Relaxed structures from a DFT study of gaseous Li(OH); name: hydroxolithium

They can include metastable forms and fragments. An ion may have rearranged or come apart. Learned potentials proposed many of the starting structures.

The neutral form of Li(OH) (1 H, 1 Li and 1 O atoms, singlet), relaxed in ωB97X-D3(BJ):
3
pbc="F F F"
Li 0.188 -0.925 0.992
O -0.028 0.144 -0.15
H -0.16 0.78 -0.842

The cation of Li(OH) (1 H, 1 Li and 1 O atoms, charge +1, doublet), relaxed in ωB97X-D3(BJ):
3
pbc="F F F"
Li 0.171 -1.15 1.05
O 0.036 0.348 -0.109
H -0.207 0.801 -0.941

The anion of Li(OH) (1 H, 1 Li and 1 O atoms, charge -1, doublet), relaxed in ωB97X-D3(BJ):
3
pbc="F F F"
Li 0.199 -0.959 1.011
O -0.03 0.161 -0.16
H -0.169 0.797 -0.852
